Relaxed point defects in BiSbS3 (Pnma)

Each is one defect in a periodic cell, named by the atoms that it adds and removes. Nearby atoms may have rearranged, and its site needn't be the most stable one. Unless it was free, the lattice is the bulk crystal's, which may come from another functional.

F in place of one S atom (Bi12FS35Sb12, charge +1), loosely relaxed in r2SCAN+rVV10:
60
Lattice="0 0 11.1336 11.3212 0 0 0 11.7961 0" pbc="T T T"
Sb 7.367 2.994 0.41
Sb 7.368 10.798 0.412
Sb 7.418 6.894 0.492
S 1.428 2.946 0.653
S 1.406 6.858 0.676
S 1.436 10.775 0.655
S 5.052 6.881 1.234
S 5.088 2.97 1.359
S 5.089 10.797 1.364
Bi 0.195 0.969 1.901
Bi 0.087 4.894 1.886
Bi 0.096 8.841 1.885
S 7.986 0.984 2.09
S 7.975 4.949 2.117
S 7.981 8.814 2.117
S 2.409 0.975 3.523
Bi 5.772 0.995 3.494
S 2.312 4.897 3.493
S 2.321 8.845 3.494
Bi 5.683 4.915 3.712
Bi 5.692 8.877 3.717
S 10.756 2.934 4.199
S 10.732 6.879 4.2
S 10.761 10.823 4.202
S 6.957 2.946 4.885
S 7.032 6.897 4.881
S 6.957 10.852 4.89
Sb 1.706 2.954 5.164
Sb 1.692 6.863 5.155
Sb 1.711 10.777 5.165
Sb 9.565 0.994 6.025
Sb 9.578 4.944 6.012
Sb 9.579 8.849 6.011
S 4.279 4.876 6.238
S 4.287 8.845 6.245
F 4.806 0.96 6.576
S 0.51 0.984 6.998
S 0.542 4.906 6.961
S 0.544 8.854 6.961
Bi 5.597 6.862 7.389
Bi 5.611 2.939 7.536
Bi 5.611 10.791 7.544
S 8.93 2.96 7.69
S 8.972 6.887 7.682
S 8.938 10.811 7.691
S 3.293 2.872 8.919
S 3.301 10.881 8.927
S 3.312 6.873 8.971
Bi 11.189 2.949 9.256
Bi 11.227 6.889 9.266
Bi 11.201 10.833 9.258
S 6.223 4.839 9.632
S 6.225 8.905 9.64
S 6.233 0.979 9.74
S 9.919 0.999 10.525
S 9.911 4.941 10.488
S 9.919 8.857 10.488
Sb 3.906 0.972 10.626
Sb 3.931 4.912 10.61
Sb 3.941 8.812 10.629

F in place of one S atom (Bi12FS35Sb12, charge -1), loosely relaxed in r2SCAN+rVV10:
60
Lattice="0 0 11.1336 11.3212 0 0 0 11.7961 0" pbc="T T T"
Sb 7.358 3.019 0.484
Sb 7.331 6.92 0.48
Sb 7.36 10.765 0.48
S 1.37 2.947 0.685
S 1.361 6.869 0.695
S 1.357 10.796 0.684
S 5.031 6.945 1.435
S 5.086 2.999 1.472
S 5.086 10.814 1.454
Bi 0.078 0.978 1.914
Bi 0.03 4.917 1.89
Bi 0.023 8.845 1.906
S 7.986 0.999 2.148
S 7.99 4.968 2.175
S 8 8.863 2.184
S 2.309 8.867 3.45
S 2.319 0.998 3.454
S 2.302 4.932 3.468
Bi 5.76 0.979 3.558
Bi 5.714 4.919 3.764
Bi 5.685 8.864 3.793
S 10.757 2.967 4.205
S 10.743 6.904 4.216
S 10.73 10.82 4.185
S 7.016 2.942 4.913
S 7.064 6.906 4.942
S 7.056 10.907 4.93
Sb 1.719 3.022 5.142
Sb 1.751 6.944 5.146
Sb 1.737 10.858 5.113
F 4.143 11.753 5.586
Sb 9.606 0.96 6.04
Sb 9.592 4.935 6.017
Sb 9.601 8.837 6.028
S 4.24 8.723 6.212
S 4.28 4.798 6.261
S 0.571 0.99 7.002
S 0.564 4.904 6.953
S 0.554 8.84 6.991
Bi 5.526 11.241 7.234
Bi 5.548 6.831 7.384
Bi 5.709 2.726 7.503
S 8.972 2.943 7.69
S 8.995 6.872 7.698
S 8.962 10.829 7.699
S 3.371 2.917 8.983
S 3.307 6.892 9.042
S 3.295 10.95 8.951
Bi 11.213 2.962 9.268
Bi 11.238 6.904 9.271
Bi 11.232 10.846 9.25
S 6.25 8.892 9.772
S 6.262 1.013 9.888
S 6.253 4.964 9.862
S 9.908 1.01 10.482
S 9.896 4.943 10.482
S 9.915 8.866 10.47
Sb 3.968 8.898 10.634
Sb 3.906 1.014 10.652
Sb 3.957 4.957 10.705

F in place of one S atom (Bi12FS35Sb12, atomic moments summing to 0.7 μB), relaxed in r2SCAN+rVV10:
60
Lattice="0 0 11.1336 11.3212 0 0 0 11.7961 0" pbc="T T T"
Sb 7.348 10.811 0.412
Sb 7.333 2.949 0.454
Sb 7.373 6.862 0.477
S 1.385 2.951 0.69
S 1.395 6.878 0.703
S 1.403 10.809 0.689
S 5.046 6.937 1.345
S 5.067 2.969 1.441
S 5.083 10.799 1.406
Bi 0.116 0.983 1.923
Bi 0.061 4.923 1.903
Bi 0.089 8.858 1.918
S 7.957 0.972 2.133
S 7.974 4.959 2.145
S 8 8.828 2.121
S 2.354 1.003 3.498
S 2.311 4.931 3.495
S 2.336 8.874 3.492
Bi 5.725 0.95 3.57
Bi 5.705 4.916 3.725
Bi 5.759 8.848 3.67
S 10.755 2.965 4.217
S 10.743 6.908 4.221
S 10.759 10.836 4.228
S 6.977 2.924 4.886
S 7.052 6.89 4.925
S 7.044 10.845 4.904
Sb 1.71 3.015 5.172
Sb 1.712 6.932 5.156
Sb 1.746 10.875 5.159
F 4.253 0.219 5.858
Sb 9.594 0.974 6.043
Sb 9.579 4.94 6.041
Sb 9.603 8.87 6.043
S 4.285 4.861 6.266
S 4.293 8.793 6.253
S 0.552 0.998 7.008
S 0.551 4.915 6.972
S 0.559 8.854 7.004
Bi 5.477 10.901 7.305
Bi 5.613 6.839 7.437
Bi 5.642 2.895 7.473
S 8.946 2.96 7.703
S 8.987 6.89 7.71
S 8.96 10.827 7.71
S 3.262 10.925 8.945
S 3.321 2.927 8.974
S 3.316 6.874 9.009
Bi 11.191 2.971 9.277
Bi 11.232 6.912 9.283
Bi 11.224 10.848 9.268
S 6.213 8.94 9.65
S 6.239 1.005 9.829
S 6.219 4.894 9.768
S 9.906 1.014 10.518
S 9.904 4.957 10.507
S 9.927 8.875 10.499
Sb 3.895 1.009 10.641
Sb 3.951 8.862 10.62
Sb 3.925 4.936 10.673

F in place of one S atom (Bi12FS35Sb12, charge +1), relaxed in HSE06:
60
Lattice="0 0 11.1336 11.3212 0 0 0 11.7961 0" pbc="T T T"
Sb 7.341 3 0.412
Sb 7.345 10.808 0.412
Sb 7.4 6.901 0.486
S 1.417 2.942 0.66
S 1.404 6.858 0.68
S 1.421 10.777 0.662
S 5.056 6.882 1.198
S 5.094 2.979 1.344
S 5.097 10.79 1.345
Bi 0.226 0.969 1.911
Bi 0.141 4.894 1.893
Bi 0.145 8.838 1.892
S 7.975 0.987 2.055
S 7.938 4.966 2.078
S 7.946 8.807 2.079
S 2.369 0.974 3.549
Bi 5.807 0.995 3.483
S 2.295 4.897 3.521
S 2.299 8.839 3.522
Bi 5.725 4.915 3.713
Bi 5.732 8.88 3.712
S 10.758 2.937 4.21
S 10.748 6.877 4.214
S 10.763 10.818 4.213
S 6.948 2.948 4.873
S 7.026 6.901 4.88
S 6.948 10.851 4.878
Sb 1.674 2.953 5.154
Sb 1.673 6.857 5.158
Sb 1.679 10.766 5.156
Sb 9.601 1.002 6.024
Sb 9.609 4.951 6.011
Sb 9.61 8.856 6.011
S 4.289 4.876 6.249
S 4.298 8.84 6.253
F 4.811 0.958 6.617
S 0.538 4.91 6.945
S 0.54 8.852 6.946
S 0.513 0.986 6.98
Bi 5.563 6.861 7.391
Bi 5.574 2.959 7.566
Bi 5.574 10.766 7.577
S 8.963 2.965 7.655
S 9.005 6.89 7.652
S 8.97 10.811 7.656
S 3.311 2.874 8.957
S 3.347 6.867 8.997
S 3.314 10.877 8.961
Bi 11.143 2.951 9.244
Bi 11.153 10.834 9.245
Bi 11.18 6.891 9.259
S 6.207 4.824 9.646
S 6.21 8.914 9.654
S 6.227 0.979 9.765
S 9.924 1 10.512
S 9.92 4.942 10.486
S 9.926 8.858 10.484
Sb 3.927 0.964 10.62
Sb 3.949 4.915 10.618
Sb 3.96 8.794 10.636

F in place of one S atom (Bi12FS35Sb12, atomic moments summing to 0.7 μB), relaxed in HSE06:
60
Lattice="0 0 11.1336 11.3212 0 0 0 11.7961 0" pbc="T T T"
Sb 7.302 2.957 0.433
Sb 7.318 10.818 0.404
Sb 7.352 6.865 0.471
S 1.378 2.945 0.705
S 1.383 6.872 0.709
S 1.389 10.801 0.695
S 5.058 6.961 1.329
S 5.08 2.972 1.428
S 5.089 10.801 1.383
Bi 0.157 0.978 1.934
Bi 0.107 4.916 1.915
Bi 0.128 8.852 1.924
S 7.944 0.975 2.09
S 7.944 4.975 2.104
S 7.977 8.831 2.083
S 2.318 0.995 3.535
S 2.285 4.932 3.526
S 2.303 8.865 3.52
Bi 5.777 0.947 3.557
Bi 5.756 4.92 3.711
Bi 5.816 8.858 3.657
S 10.758 2.963 4.232
S 10.751 6.903 4.237
S 10.757 10.828 4.243
S 6.975 2.933 4.88
S 7.042 6.892 4.926
S 7.043 10.839 4.897
Sb 1.677 3.018 5.168
Sb 1.683 6.926 5.155
Sb 1.705 10.86 5.152
F 4.274 0.205 5.886
Sb 9.622 0.985 6.045
Sb 9.607 4.941 6.045
Sb 9.627 8.869 6.042
S 4.282 4.876 6.262
S 4.29 8.768 6.265
S 0.546 0.996 6.987
S 0.548 4.917 6.957
S 0.549 8.85 6.988
Bi 5.429 10.836 7.32
Bi 5.575 6.828 7.448
Bi 5.582 2.938 7.454
S 8.987 2.963 7.674
S 9.015 6.886 7.68
S 8.994 10.827 7.676
S 3.355 2.958 9.025
S 3.352 6.866 9.048
S 3.283 10.927 8.982
Bi 11.157 2.97 9.268
Bi 11.187 6.914 9.275
Bi 11.179 10.848 9.26
S 6.202 8.942 9.671
S 6.226 1.018 9.824
S 6.214 4.913 9.817
S 9.918 1.015 10.507
S 9.92 4.953 10.501
S 9.934 8.878 10.492
Sb 3.915 1.014 10.628
Sb 3.976 8.849 10.636
Sb 3.948 4.938 10.702

F in place of one S atom (Bi12FS35Sb12, charge -1), relaxed in HSE06:
60
Lattice="0 0 11.1336 11.3212 0 0 0 11.7961 0" pbc="T T T"
Sb 7.332 3.032 0.481
Sb 7.307 6.918 0.486
Sb 7.337 10.755 0.48
S 1.361 2.943 0.698
S 1.349 6.868 0.704
S 1.345 10.793 0.694
S 5.037 6.954 1.415
S 5.094 10.811 1.43
S 5.097 3 1.456
Bi 0.114 0.976 1.925
Bi 0.075 4.913 1.904
Bi 0.064 8.842 1.914
S 7.975 0.995 2.107
S 7.96 4.975 2.145
S 7.973 8.858 2.152
S 2.281 0.995 3.489
Bi 5.809 0.978 3.542
S 2.273 4.938 3.497
S 2.275 8.86 3.478
Bi 5.758 4.913 3.761
Bi 5.739 8.868 3.797
S 10.754 2.968 4.221
S 10.755 6.904 4.236
S 10.727 10.816 4.206
S 7.01 2.937 4.913
S 7.065 6.899 4.936
S 7.053 10.908 4.935
Sb 1.684 3.037 5.137
Sb 1.722 6.948 5.149
Sb 1.696 10.854 5.105
F 4.137 11.755 5.585
Sb 9.629 0.968 6.045
Sb 9.614 4.931 6.023
Sb 9.622 8.839 6.029
S 4.26 8.712 6.197
S 4.288 4.775 6.253
S 0.556 4.907 6.938
S 0.56 0.992 6.981
S 0.545 8.839 6.973
Bi 5.477 11.256 7.239
Bi 5.499 6.818 7.369
Bi 5.68 2.732 7.528
S 9.005 2.949 7.665
S 9.023 6.872 7.669
S 8.996 10.83 7.669
S 3.409 2.932 9.024
S 3.326 10.956 8.984
S 3.339 6.885 9.068
Bi 11.191 10.851 9.244
Bi 11.177 2.965 9.26
Bi 11.194 6.907 9.264
S 6.244 8.888 9.784
S 6.253 1.015 9.889
S 6.242 4.965 9.884
S 9.918 1.014 10.474
S 9.911 4.944 10.477
S 9.928 8.872 10.464
Sb 3.926 1.012 10.644
Sb 3.993 8.884 10.635
Sb 3.976 4.961 10.72

Cl in place of one S atom (Bi12ClS35Sb12, charge -1), loosely relaxed in r2SCAN+rVV10:
60
Lattice="0 0 11.1336 11.3212 0 0 0 11.7961 0" pbc="T T T"
Sb 7.362 2.956 0.414
Sb 7.358 6.794 0.379
Sb 7.37 10.759 0.396
S 1.36 2.96 0.736
S 1.415 6.87 0.708
S 1.371 10.815 0.664
S 5.071 2.934 1.363
S 5.107 6.918 1.412
S 5.107 10.784 1.41
Bi 0.089 8.854 1.947
Bi 0.03 0.971 1.974
Bi 0.002 4.931 1.953
S 8.001 0.972 2.072
S 7.994 4.894 2.072
S 8.054 8.846 2.082
S 2.339 0.972 3.39
S 2.329 4.904 3.439
S 2.394 8.873 3.43
Bi 5.723 0.957 3.555
Bi 5.809 8.819 3.571
Bi 5.643 4.989 3.722
S 10.765 2.965 4.134
S 10.802 6.907 4.183
S 10.786 10.803 4.157
S 7.083 3.006 4.744
S 7.107 6.868 4.863
S 7.055 10.846 4.868
Sb 1.719 2.969 5.036
Sb 1.75 10.748 5.037
Sb 1.763 6.827 5.193
Sb 9.659 4.961 6.031
Sb 9.644 8.891 6.042
S 4.293 4.909 6.144
S 4.295 0.935 6.179
S 4.286 8.77 6.168
Sb 8.688 1.002 6.294
S 0.658 4.944 6.913
S 0.618 8.868 6.94
Cl 0.652 1.008 7.159
Bi 6.121 2.53 7.244
Bi 5.574 6.785 7.351
Bi 5.544 10.755 7.37
S 9.058 6.904 7.678
S 9.056 3.132 7.776
S 8.909 10.734 7.809
S 3.299 2.961 8.991
S 3.312 6.853 8.976
S 3.284 10.79 8.983
Bi 0 6.914 9.315
Bi 11.285 10.843 9.318
Bi 0.087 2.977 9.369
S 6.19 0.934 9.745
S 6.221 8.839 9.737
S 6.234 4.922 9.774
S 9.957 1.048 10.453
S 9.985 4.957 10.468
S 9.96 8.863 10.479
Sb 3.878 1.024 10.604
Sb 3.912 4.834 10.618
Sb 3.93 8.812 10.637

Cl in place of one S atom (Bi12ClS35Sb12, atomic moments summing to 0.6 μB), loosely relaxed in r2SCAN+rVV10:
60
Lattice="0 0 11.1336 11.3212 0 0 0 11.7961 0" pbc="T T T"
Sb 7.372 2.924 0.379
Sb 7.345 10.774 0.392
Sb 7.402 6.87 0.501
S 1.412 2.957 0.669
S 1.387 6.882 0.683
S 1.388 10.821 0.685
S 5.103 2.972 1.364
S 5.083 6.824 1.359
S 5.084 10.826 1.39
Bi 0.102 1.01 1.919
Bi 0.078 4.92 1.895
Bi 0.057 8.853 1.896
S 7.997 0.989 2.079
S 8.017 4.912 2.117
S 7.987 8.82 2.111
S 2.33 1.004 3.468
Bi 5.779 1.041 3.523
S 2.328 4.943 3.473
S 2.29 8.872 3.458
Bi 5.752 4.906 3.658
Bi 5.692 8.859 3.663
S 10.74 2.973 4.197
S 10.719 6.904 4.192
S 10.71 10.85 4.183
S 7.015 10.835 4.843
S 7.039 2.943 4.903
S 7.042 6.922 4.879
Sb 1.711 2.999 5.132
Sb 1.684 6.919 5.139
Sb 1.665 10.834 5.126
Sb 9.592 1.045 6.033
Sb 9.588 4.962 6.027
Sb 9.53 8.877 6.058
Cl 4.235 1.018 6.21
S 4.302 4.902 6.231
S 4.207 8.834 6.184
S 0.556 1.011 6.972
S 0.559 4.942 6.954
S 0.526 8.877 6.965
Bi 5.596 6.951 7.348
Bi 5.931 10.491 7.394
Bi 5.601 3.006 7.527
S 8.967 2.995 7.702
S 8.978 6.899 7.707
S 8.991 10.856 7.705
S 3.299 2.912 8.965
S 3.306 6.904 8.996
S 3.351 10.782 8.955
Bi 11.235 2.982 9.278
Bi 11.262 6.92 9.252
Bi 11.294 10.849 9.288
S 6.218 4.874 9.638
S 6.258 0.97 9.73
S 6.2 8.844 9.791
S 9.93 1.022 10.482
S 9.934 4.962 10.482
S 9.935 8.892 10.465
Sb 3.932 0.916 10.589
Sb 3.942 4.922 10.642
Sb 3.863 8.864 10.638

Cl in place of one S atom (Bi12ClS35Sb12, charge +1), relaxed in r2SCAN+rVV10:
60
Lattice="0 0 11.1336 11.3212 0 0 0 11.7961 0" pbc="T T T"
Sb 7.363 2.962 0.439
Sb 7.373 6.887 0.441
Sb 7.364 10.814 0.433
S 1.372 2.92 0.678
S 1.377 6.866 0.701
S 1.365 10.806 0.669
S 5.095 2.946 1.409
S 5.095 6.885 1.408
S 5.094 10.818 1.399
Bi 11.28 0.973 1.737
Bi 0.041 4.889 1.9
Bi 0.039 8.851 1.898
S 8.036 0.979 2.105
S 8.022 4.915 2.11
S 8.022 8.849 2.107
Cl 2.386 0.964 3.377
S 2.322 4.923 3.446
S 2.322 8.828 3.441
Bi 5.804 0.997 3.712
Bi 5.777 4.929 3.679
Bi 5.78 8.864 3.682
S 10.76 2.939 4.185
S 10.749 6.883 4.182
S 10.762 10.826 4.188
S 7.081 2.977 4.924
S 7.06 6.902 4.922
S 7.085 10.824 4.925
Sb 1.757 6.871 5.043
Sb 1.656 3.103 5.244
Sb 1.663 10.643 5.233
Sb 9.615 0.997 6.027
Sb 9.582 4.925 5.982
Sb 9.589 8.869 5.979
S 4.269 0.957 6.217
S 4.258 4.885 6.22
S 4.256 8.83 6.221
S 0.609 4.869 6.887
S 0.609 8.895 6.892
S 0.583 0.989 6.977
Bi 5.553 2.92 7.454
Bi 5.537 6.862 7.46
Bi 5.556 10.803 7.454
S 9.082 6.885 7.649
S 9.008 2.968 7.687
S 9.007 10.81 7.683
S 3.298 2.948 9.025
S 3.301 6.875 9.034
S 3.299 10.807 9.026
Bi 11.266 2.97 9.224
Bi 11.267 10.809 9.219
Bi 11.28 6.892 9.346
S 6.218 0.978 9.74
S 6.223 4.91 9.746
S 6.225 8.838 9.746
S 9.925 1 10.444
S 9.931 4.95 10.459
S 9.931 8.85 10.457
Sb 3.935 0.963 10.695
Sb 3.943 4.9 10.697
Sb 3.948 8.83 10.703

Cl in place of one S atom (Bi12ClS35Sb12, charge +1), relaxed in HSE06:
60
Lattice="0 0 11.1336 11.3212 0 0 0 11.7961 0" pbc="T T T"
Sb 7.35 2.956 0.442
Sb 7.341 6.892 0.448
Sb 7.352 10.83 0.443
S 1.348 2.941 0.676
S 1.356 6.866 0.691
S 1.354 10.786 0.674
S 5.106 2.958 1.394
S 5.116 6.886 1.436
S 5.108 10.812 1.392
Bi 0.087 0.972 1.907
Bi 0.066 4.915 1.877
Bi 0.068 8.824 1.874
S 7.981 0.987 2.081
S 8.018 4.909 2.079
S 8.018 8.858 2.078
S 2.325 0.971 3.409
S 2.298 4.901 3.441
S 2.297 8.846 3.441
Bi 5.804 1 3.679
Bi 5.86 4.932 3.673
Bi 5.861 8.865 3.68
S 10.769 2.932 4.197
S 10.755 6.88 4.193
S 10.77 10.828 4.206
S 7.086 2.928 4.924
S 7.077 6.903 4.917
S 7.092 10.877 4.922
Sb 1.754 3.004 4.984
Sb 1.758 10.732 4.992
Sb 1.659 6.868 5.18
Sb 9.476 0.999 5.971
Sb 9.636 4.93 6.007
Sb 9.645 8.866 6.003
S 4.257 0.96 6.246
S 4.277 4.887 6.221
S 4.281 8.834 6.221
Cl 0.517 0.988 6.943
S 0.584 4.934 6.917
S 0.587 8.826 6.923
Bi 5.505 2.929 7.462
Bi 5.502 6.863 7.464
Bi 5.512 10.802 7.463
S 9.051 2.922 7.629
S 9.032 6.885 7.646
S 9.056 10.856 7.631
S 3.333 2.947 9.072
S 3.322 6.878 9.059
S 3.338 10.806 9.071
Bi 11.222 6.889 9.185
Bi 11.217 2.977 9.337
Bi 11.219 10.811 9.335
S 6.215 0.98 9.771
S 6.213 4.925 9.771
S 6.216 8.828 9.77
S 9.928 4.93 10.441
S 9.927 8.866 10.429
S 9.921 1.001 10.473
Sb 3.97 0.966 10.714
Sb 3.961 4.894 10.696
Sb 3.964 8.839 10.697

Cl in place of one S atom (Bi12ClS35Sb12, atomic moments summing to 0.6 μB), relaxed in HSE06:
60
Lattice="0 0 11.1336 11.3212 0 0 0 11.7961 0" pbc="T T T"
Sb 7.356 2.965 0.443
Sb 7.359 6.893 0.426
Sb 7.355 10.825 0.44
S 1.353 2.934 0.669
S 1.379 6.869 0.682
S 1.358 10.795 0.662
S 5.101 2.955 1.369
S 5.109 6.885 1.356
S 5.103 10.806 1.373
Bi 0.084 0.975 1.918
Bi 0.083 4.901 1.897
Bi 0.09 8.841 1.885
S 7.985 0.986 2.078
S 7.985 4.919 2.072
S 7.992 8.842 2.072
S 2.299 0.97 3.427
S 2.307 4.904 3.456
S 2.312 8.853 3.459
Bi 5.789 0.996 3.662
Bi 5.797 4.954 3.668
Bi 5.803 8.837 3.658
S 10.746 2.968 4.134
S 10.762 6.884 4.192
S 10.749 10.793 4.169
S 7.05 2.971 4.885
S 7.065 6.897 4.892
S 7.047 10.834 4.88
Sb 1.684 2.988 5.006
Sb 1.699 10.751 5.019
Sb 1.674 6.869 5.164
Sb 9.635 4.947 5.998
Sb 9.645 8.898 5.984
Sb 9.092 1.025 6.087
S 4.289 0.956 6.206
S 4.299 4.876 6.221
S 4.293 8.824 6.217
S 0.58 4.935 6.904
S 0.579 8.834 6.91
Cl 0.706 0.994 7.154
Bi 5.558 2.902 7.44
Bi 5.535 10.806 7.44
Bi 5.523 6.857 7.462
S 9.039 6.89 7.628
S 9.002 2.977 7.685
S 9.009 10.83 7.673
S 3.36 2.936 9.04
S 3.337 6.869 9.036
S 3.352 10.797 9.044
Bi 11.209 6.893 9.231
Bi 11.234 2.964 9.285
Bi 11.236 10.833 9.279
S 6.224 4.904 9.744
S 6.225 8.837 9.749
S 6.222 0.966 9.763
S 9.935 4.935 10.446
S 9.94 8.866 10.439
S 9.94 1.008 10.454
Sb 3.963 0.949 10.675
Sb 3.969 4.87 10.672
Sb 3.971 8.815 10.681

Cl in place of one S atom (Bi12ClS35Sb12, charge -1), loosely relaxed in HSE06:
60
Lattice="0 0 11.1336 11.3212 0 0 0 11.7961 0" pbc="T T T"
Sb 7.342 2.966 0.423
Sb 7.333 6.783 0.383
Sb 7.35 10.755 0.403
S 1.342 2.954 0.735
S 1.396 6.871 0.715
S 1.355 10.819 0.663
S 5.082 2.932 1.349
S 5.117 6.921 1.399
S 5.12 10.786 1.393
Bi 0.077 0.967 1.989
S 7.984 0.977 2.044
Bi 0.048 4.924 1.953
S 7.965 4.888 2.05
Bi 0.136 8.858 1.952
S 8.038 8.853 2.05
S 2.314 0.973 3.43
Bi 5.776 0.942 3.53
S 2.304 4.904 3.468
Bi 5.858 8.827 3.55
S 2.365 8.881 3.454
Bi 5.683 5.002 3.729
S 10.772 2.969 4.14
S 10.814 6.908 4.195
S 10.789 10.797 4.164
S 7.065 2.993 4.75
S 7.103 6.882 4.853
S 7.045 10.849 4.865
Sb 1.692 2.972 5.036
Sb 1.719 10.739 5.038
Sb 1.73 6.82 5.193
Sb 9.676 4.958 6.028
Sb 9.668 8.9 6.038
S 4.314 4.926 6.126
S 4.321 0.913 6.188
S 4.278 8.773 6.166
Sb 8.664 1.013 6.314
S 0.646 4.957 6.894
S 0.608 8.865 6.929
Cl 0.65 1.011 7.161
Bi 6.11 2.497 7.232
Bi 5.521 6.796 7.347
Bi 5.506 10.731 7.382
S 9.092 6.904 7.646
S 9.079 3.131 7.757
S 8.929 10.743 7.786
S 3.342 2.958 9.018
S 3.343 6.848 9.01
S 3.318 10.789 9.015
Bi 11.273 6.921 9.312
Bi 11.246 10.853 9.309
Bi 0.044 2.971 9.367
S 6.185 0.938 9.745
S 6.225 4.926 9.798
S 6.217 8.841 9.764
S 9.963 1.049 10.451
S 9.993 4.957 10.464
S 9.963 8.869 10.469
Sb 3.902 1.035 10.597
Sb 3.927 4.819 10.623
Sb 3.952 8.805 10.639

Sn in place of one Bi atom (Bi11S36Sb12Sn, charge +1), relaxed in r2SCAN+rVV10:
60
Lattice="0 0 11.1336 11.3212 0 0 0 11.7961 0" pbc="T T T"
Sb 7.356 6.91 0.421
Sb 7.364 2.966 0.458
Sb 7.365 10.857 0.456
S 1.428 2.961 0.7
S 1.393 6.863 0.655
S 1.392 10.787 0.738
S 5.076 2.975 1.392
S 5.086 6.898 1.387
S 5.077 10.818 1.386
Sn 0.408 1.006 1.921
Bi 0.039 4.895 1.886
Bi 0.028 8.84 1.914
S 7.978 0.998 2.127
S 8.014 4.928 2.097
S 8.015 8.863 2.099
S 2.467 0.953 3.405
S 2.296 4.951 3.433
S 2.292 8.768 3.439
Bi 5.758 1.013 3.67
Bi 5.77 4.942 3.685
Bi 5.768 8.879 3.682
S 10.799 2.701 3.813
S 10.795 10.962 3.916
S 10.697 6.867 4.261
S 7.042 2.981 4.922
S 7.053 6.92 4.919
S 7.04 10.849 4.929
Sb 1.692 2.891 5.027
Sb 1.717 6.841 5.12
Sb 1.692 10.775 5.066
Sb 9.546 0.96 6.085
Sb 9.569 4.946 6.095
Sb 9.597 8.809 6.058
S 4.214 0.979 6.228
S 4.223 4.899 6.201
S 4.224 8.841 6.201
S 0.563 0.974 6.88
S 0.557 4.791 6.914
S 0.567 8.928 6.935
Bi 5.517 2.942 7.443
Bi 5.503 6.876 7.442
Bi 5.511 10.812 7.437
S 9.008 6.883 7.677
S 8.962 2.881 7.757
S 8.975 10.88 7.76
S 3.274 2.963 9.025
S 3.276 6.892 9.024
S 3.264 10.818 9.031
Bi 11.251 2.925 9.291
Bi 0.064 6.884 9.328
Bi 11.27 10.832 9.298
S 6.208 0.987 9.722
S 6.212 4.929 9.727
S 6.205 8.854 9.729
S 9.96 4.938 10.419
S 9.964 8.836 10.417
Sb 3.936 0.987 10.675
Sb 3.938 4.917 10.698
Sb 3.935 8.857 10.708
S 10.068 0.979 10.834

Sn in place of one Bi atom (Bi11S36Sb12Sn, charge +1), relaxed in HSE06:
60
Lattice="0 0 11.1336 11.3212 0 0 0 11.7961 0" pbc="T T T"
Sb 7.334 6.918 0.423
Sb 7.344 2.977 0.454
Sb 7.346 10.862 0.453
S 1.419 2.962 0.704
S 1.367 6.866 0.653
S 1.371 10.795 0.744
S 5.091 2.972 1.375
S 5.094 6.899 1.371
S 5.09 10.821 1.37
Sn 0.451 1.007 1.932
Bi 0.076 4.886 1.89
Bi 0.063 8.852 1.929
S 7.962 1.001 2.091
S 7.99 4.93 2.066
S 7.99 8.868 2.069
S 2.469 0.952 3.439
S 2.254 4.959 3.465
S 2.254 8.756 3.474
Bi 5.804 1.013 3.667
Bi 5.816 4.939 3.674
Bi 5.815 8.882 3.673
S 10.821 2.666 3.789
S 10.818 10.973 3.917
S 10.698 6.87 4.283
S 7.035 2.982 4.916
S 7.045 6.919 4.911
S 7.03 10.85 4.925
Sb 1.663 2.867 5.008
Sb 1.688 6.832 5.128
Sb 1.667 10.776 5.058
Sb 9.614 8.793 6.047
Sb 9.556 0.958 6.111
Sb 9.588 4.966 6.094
S 4.22 0.976 6.237
S 4.228 4.892 6.204
S 4.227 8.839 6.206
S 0.553 0.976 6.858
S 0.543 4.786 6.896
S 0.551 8.942 6.916
Bi 5.449 6.872 7.449
Bi 5.461 10.808 7.448
Bi 5.47 2.94 7.453
S 8.995 2.883 7.731
S 9.042 6.887 7.653
S 9.002 10.879 7.735
S 3.303 2.958 9.057
S 3.299 6.888 9.062
S 3.293 10.818 9.065
Bi 11.213 2.934 9.287
Bi 0.037 6.888 9.335
Bi 11.222 10.838 9.296
S 6.202 0.987 9.742
S 6.207 4.93 9.744
S 6.198 8.849 9.746
S 9.967 4.948 10.41
S 9.969 8.838 10.41
Sb 3.96 0.982 10.676
Sb 3.965 4.91 10.701
Sb 3.961 8.85 10.709
S 10.102 0.99 10.837

Sn in place of one Bi atom (Bi11S36Sb12Sn, atomic moments summing to 0.7 μB), relaxed in HSE06:
60
Lattice="0 0 11.1336 11.3212 0 0 0 11.7961 0" pbc="T T T"
Sb 7.34 6.9 0.448
Sb 7.353 2.966 0.459
Sb 7.355 10.84 0.459
S 1.392 2.948 0.677
S 1.367 6.861 0.674
S 1.385 10.782 0.678
S 5.095 2.957 1.379
S 5.093 6.888 1.386
S 5.095 10.817 1.376
Sn 0.306 0.976 1.828
Bi 0.108 4.899 1.892
Bi 0.107 8.836 1.89
S 7.97 0.99 2.096
S 7.976 4.921 2.088
S 7.978 8.854 2.086
S 2.313 0.975 3.474
S 2.293 4.911 3.479
S 2.292 8.833 3.477
Bi 5.791 1.004 3.666
Bi 5.793 4.937 3.682
Bi 5.797 8.865 3.682
S 10.755 2.917 4.155
S 10.748 6.877 4.207
S 10.756 10.838 4.16
S 7.038 2.971 4.9
S 7.041 6.905 4.902
S 7.039 10.84 4.901
Sb 1.68 2.927 5.103
Sb 1.69 6.862 5.113
Sb 1.683 10.802 5.099
Sb 9.63 0.993 6.005
Sb 9.636 4.916 6.004
Sb 9.641 8.877 6.004
S 4.259 0.96 6.246
S 4.266 4.894 6.238
S 4.268 8.827 6.237
S 0.566 0.984 6.922
S 0.565 4.901 6.936
S 0.567 8.857 6.941
Bi 5.514 2.931 7.455
Bi 5.511 6.865 7.47
Bi 5.518 10.797 7.454
S 9.017 2.94 7.649
S 9.02 6.888 7.634
S 9.024 10.835 7.655
S 3.332 2.947 9.053
S 3.325 6.877 9.053
S 3.335 10.806 9.053
Bi 11.189 6.888 9.221
Bi 11.185 2.951 9.252
Bi 11.201 10.824 9.251
S 6.218 0.979 9.757
S 6.212 4.913 9.76
S 6.21 8.84 9.761
S 9.938 8.865 10.45
S 9.931 4.925 10.455
S 9.985 0.988 10.564
Sb 3.968 0.962 10.687
Sb 3.958 4.896 10.689
Sb 3.959 8.832 10.692
